Relaxed surfaces of Sc3HgC (Pm-3m)

Miller indices refer to the conventional cell with roughly a = 4.5 Å. A slab's termination, or an adsorbate's site, needn't be the most stable one. Unless it was free, the lattice is the bulk crystal's, which may come from another functional.

A (100) slab (2 C, 2 Hg and 6 Sc atoms, net moment 0.7 μB), relaxed in RPBE with the first 5 atoms held:
10
Lattice="4.5766 0 0 0 4.5766 0 0 0 21.7649" pbc="T T F"
Sc 2.288 2.288 6.32
Hg 0 0 6.468
Sc 2.288 0 8.488
Sc 0 2.288 8.488
C 2.288 2.288 8.488
Hg 0 0 10.753
Sc 2.288 2.288 10.784
Sc 2.288 0 12.972
Sc 0 2.288 12.972
C 2.288 2.288 12.992

A (100) slab (2 C, 2 Hg and 6 Sc atoms, net moment 0.8 μB), relaxed in RPBE with the first 5 atoms held:
10
Lattice="4.5766 0 0 0 4.5766 0 0 0 21.7649" pbc="T T F"
Sc 2.288 0 6.291
Sc 0 2.288 6.291
C 2.288 2.288 6.273
Hg 0 0 8.488
Sc 2.288 2.288 8.488
Sc 2.288 0 10.726
Sc 0 2.288 10.726
C 2.288 2.288 10.837
Hg 0 0 12.796
Sc 2.288 2.288 12.958

A (100) slab with H added as an adsorbate (4 C, 1 H, 4 Hg and 12 Sc atoms, net moment 0.8 μB), relaxed in RPBE with the first 10 atoms held:
21
Lattice="4.5766 4.5766 0 -4.5766 4.5766 0 0 0 21.7649" pbc="T T F"
Sc -2.288 2.288 6.32
Sc 2.288 2.288 6.32
Hg 0 0 6.468
Hg 0 4.577 6.468
C -2.288 2.288 8.488
Sc 0 2.288 8.488
C 2.288 2.288 8.488
Sc -2.288 4.577 8.488
Sc 2.288 4.577 8.488
Sc 0 6.865 8.488
Hg 0 0 10.646
Sc -2.288 2.288 10.793
Sc 2.289 2.289 10.793
Hg -0.001 4.576 10.781
C -2.289 2.288 13.009
Sc 0 2.254 12.991
C 2.289 2.289 13.01
Sc -2.323 4.577 12.991
Sc 2.323 4.577 12.99
Sc 0 6.899 12.99
H 0.001 0.001 13.723

A (100) slab with OH added as an adsorbate (4 C, 1 H, 4 Hg, 1 O and 12 Sc atoms, net moment 0.9 μB), relaxed in RPBE with the first 10 atoms held:
22
Lattice="4.5766 4.5766 0 -4.5766 4.5766 0 0 0 21.7649" pbc="T T F"
Sc -2.288 2.288 6.32
Sc 2.288 2.288 6.32
Hg 0 0 6.468
Hg 0 4.577 6.468
C -2.288 2.288 8.488
Sc 0 2.288 8.488
C 2.288 2.288 8.488
Sc -2.288 4.577 8.488
Sc 2.288 4.577 8.488
Sc 0 6.865 8.488
Hg 0 0.001 10.627
Sc -2.285 2.287 10.796
Hg 0.002 4.575 10.79
Sc -2.285 6.865 10.796
Sc 0.006 2.233 13.015
C -2.284 2.286 13.003
Sc -2.326 4.576 13.014
Sc 2.342 4.576 13.015
C -2.283 6.865 13.003
Sc 0.006 6.918 13.015
O -4.573 4.576 13.931
H -4.572 4.576 14.909

A (100) slab with HgSc beyond the crystal's formula (2 C, 3 Hg and 7 Sc atoms), relaxed in r2SCAN:
12
Lattice="4.5183 0 0 0 4.5183 0 0 0 23.9366" pbc="T T F"
Sc 2.259 2.259 7.573
Hg 0 0 7.801
C 2.259 2.259 9.689
Sc 2.259 0 9.795
Sc 0 2.259 9.795
Hg 0 0 11.968
Sc 2.259 2.259 11.968
Sc 2.259 0 14.142
Sc 0 2.259 14.142
C 2.259 2.259 14.248
Hg 0 0 16.136
Sc 2.259 2.259 16.364

A (100) slab with Hg4Sc8 beyond the crystal's formula (4 C, 8 Hg and 20 Sc atoms), relaxed in r2SCAN:
32
Lattice="4.5183 0 0 0 9.0366 0 0 0 28.4549" pbc="T T F"
Sc 2.259 6.777 7.542
Sc 2.259 2.259 7.588
Hg 0 4.597 7.894
Hg 0 8.957 7.894
C 2.259 2.259 9.708
Sc 2.259 0.036 9.805
Sc 0 2.259 9.785
Sc 2.259 4.482 9.805
Sc 0 6.777 9.791
Hg 0 4.548 11.94
Hg 0 9.007 11.94
Sc 2.259 2.259 11.995
Sc 2.259 6.777 12.061
Sc 2.259 0 14.227
Sc 0 2.259 14.195
C 2.259 2.259 14.23
Sc 2.259 4.518 14.227
C 2.259 6.777 14.225
Sc 0 6.777 14.259
Sc 2.259 2.259 16.394
Hg 0 0.029 16.515
Hg 0 4.489 16.515
Sc 2.259 6.777 16.46
Sc 2.259 4.554 18.65
Sc 2.259 9.001 18.65
Sc 0 2.259 18.664
Sc 0 6.777 18.67
C 2.259 6.777 18.747
Hg 0 0.079 20.561
Hg 0 4.439 20.561
Sc 2.259 2.259 20.913
Sc 2.259 6.777 20.866

A (100) slab with Hg4Sc2 beyond the crystal's formula (4 C, 8 Hg and 14 Sc atoms), relaxed in r2SCAN:
26
Lattice="4.5183 0 0 0 9.0366 0 0 0 32.9732" pbc="T T F"
Hg 0 0 9.555
Sc 2.259 2.24 12.085
Sc 2.259 6.796 12.085
Hg 0 4.518 12.32
Hg 0 0 12.359
C 2.259 2.258 14.207
C 2.259 6.779 14.207
Sc 2.259 0 14.338
Sc 0 2.258 14.317
Sc 2.259 4.518 14.286
Sc 0 6.778 14.317
Hg 0 0 16.487
Sc 2.259 2.278 16.487
Hg 0 4.518 16.487
Sc 2.259 6.759 16.487
Sc 2.259 0 18.636
Sc 0 2.258 18.656
Sc 2.259 4.518 18.687
Sc 0 6.778 18.656
C 2.259 2.258 18.766
C 2.259 6.779 18.766
Hg 0 0 20.614
Hg 0 4.518 20.653
Sc 2.259 2.24 20.888
Sc 2.259 6.796 20.888
Hg 0 0 23.418

A (100) slab with Sc2 beyond the crystal's formula (6 C, 6 Hg and 20 Sc atoms, net moment 1.9 μB), relaxed in r2SCAN:
32
Lattice="4.5183 0 0 0 9.0366 0 0 0 28.4549" pbc="T T F"
Sc 2.259 1.889 7.553
Sc 2.259 7.148 7.553
Hg 0 0 7.811
C 2.259 2.281 9.631
C 2.259 6.755 9.631
Sc 0 2.25 9.797
Sc 2.259 4.518 9.783
Sc 0 6.786 9.797
Sc 2.259 0 9.956
Hg 0 4.518 11.917
Hg 0 0 11.982
Sc 2.259 2.324 12.011
Sc 2.259 6.713 12.011
Sc 2.259 0 14.227
Sc 0 2.252 14.227
C 2.259 2.268 14.227
Sc 2.259 4.518 14.227
Sc 0 6.785 14.227
C 2.259 6.769 14.227
Sc 2.259 2.324 16.444
Sc 2.259 6.713 16.444
Hg 0 0 16.473
Hg 0 4.518 16.538
Sc 2.259 0 18.499
Sc 0 2.25 18.658
Sc 2.259 4.518 18.672
Sc 0 6.786 18.658
C 2.259 2.281 18.824
C 2.259 6.755 18.824
Hg 0 0 20.644
Sc 2.259 1.889 20.902
Sc 2.259 7.148 20.902

A (100) slab with Hg3Sc beyond the crystal's formula (2 C, 5 Hg and 7 Sc atoms), relaxed in r2SCAN:
14
Lattice="4.5183 0 0 0 4.5183 0 0 0 32.9732" pbc="T T F"
Hg 0 0 9.537
Sc 2.259 2.259 12.076
Hg 0 0 12.353
C 2.259 2.259 14.204
Sc 2.259 0 14.315
Sc 0 2.259 14.315
Hg 0 0 16.487
Sc 2.259 2.259 16.487
Sc 2.259 0 18.658
Sc 0 2.259 18.658
C 2.259 2.259 18.769
Hg 0 0 20.621
Sc 2.259 2.259 20.897
Hg 0 0 23.436
